Relaxed crystal structures

MgCd2TeO6 (P21/c), relaxed in r2SCAN:
{"group": "P2_1/n", "cell": {"a": 5.382, "b": 5.5, "c": 7.76, "beta": 90.21}, "sites": [["Cd", "4e", 0.5128, 0.9557, 0.2473], ["Te", "2a", 0, 0, 0], ["Mg", "2d", 0, 0, 0.5], ["O", "4e", 0.1048, 0.0425, 0.2375], ["O", "4e", 0.7118, 0.1949, 0.0508], ["O", "4e", 0.1879, 0.2862, 0.9401]]}

MgZn2TeO6 (R3), relaxed in r2SCAN:
{"group": "R3", "cell": {"a": 5.174, "c": 13.771}, "sites": [["Zn", "3a", 0, 0, 0.285], ["Zn", "3a", 0, 0, 0.7814], ["Te", "3a", 0, 0, 0.9972], ["Mg", "3a", 0, 0, 0.5038], ["O", "9b", 0.0344, 0.3322, 0.0705], ["O", "9b", 0.6333, 0.9527, 0.576]]}

Cd2ZnTeO6 (R3), relaxed in r2SCAN:
{"group": "R3", "cell": {"a": 5.386, "c": 14.729}, "sites": [["Cd", "3a", 0, 0, 0.362], ["Cd", "3a", 0, 0, 0.6303], ["Te", "3a", 0, 0, 0.1483], ["Zn", "3a", 0, 0, 0.8438], ["O", "9b", 0.2933, 0.0142, 0.2299], ["O", "9b", 0.6585, 0.9445, 0.746]]}

CaCd2TeO6 (P21/c), relaxed in r2SCAN:
{"group": "P2_1/n", "cell": {"a": 5.54, "b": 5.706, "c": 8.055, "beta": 89.93}, "sites": [["Cd", "4e", 0.5103, 0.9562, 0.24], ["Te", "2a", 0, 0, 0], ["Ca", "2d", 0, 0, 0.5], ["O", "4e", 0.1178, 0.077, 0.2215], ["O", "4e", 0.712, 0.1724, 0.0468], ["O", "4e", 0.1625, 0.2778, 0.9179]]}

MgCd2TeO6 (R3), relaxed in r2SCAN:
{"group": "R3", "cell": {"a": 5.444, "c": 13.611}, "sites": [["Cd", "3a", 0, 0, 0.275], ["Cd", "3a", 0, 0, 0.7763], ["Te", "3a", 0, 0, 1.0104], ["Mg", "3a", 0, 0, 0.5132], ["O", "9b", 0.0637, 0.3219, 0.088], ["O", "9b", 0.6431, 0.9204, 0.5922]]}

CdZn2TeO6 (R3), relaxed in r2SCAN:
{"group": "R3", "cell": {"a": 5.359, "c": 13.607}, "sites": [["Cd", "3a", 0, 0, 0.277], ["Zn", "3a", 0, 0, 0.7873], ["Te", "3a", 0, 0, 0.0057], ["Zn", "3a", 0, 0, 0.5113], ["O", "9b", 0.0285, 0.3203, 0.0801], ["O", "9b", 0.6327, 0.9223, 0.581]]}

MgHg2TeO6 (C2/m), relaxed in r2SCAN:
{"group": "C2/m", "cell": {"a": 9.516, "b": 5.595, "c": 5.46, "beta": 124.77}, "sites": [["Mg", "2a", 0, 0, 0], ["Hg", "4i", 0.2503, 0, 0.762], ["Te", "2d", 0, 0.5, 0.5], ["O", "4i", 0.2632, 0, 0.3763], ["O", "8j", 0.0598, 0.2582, 0.7968]]}
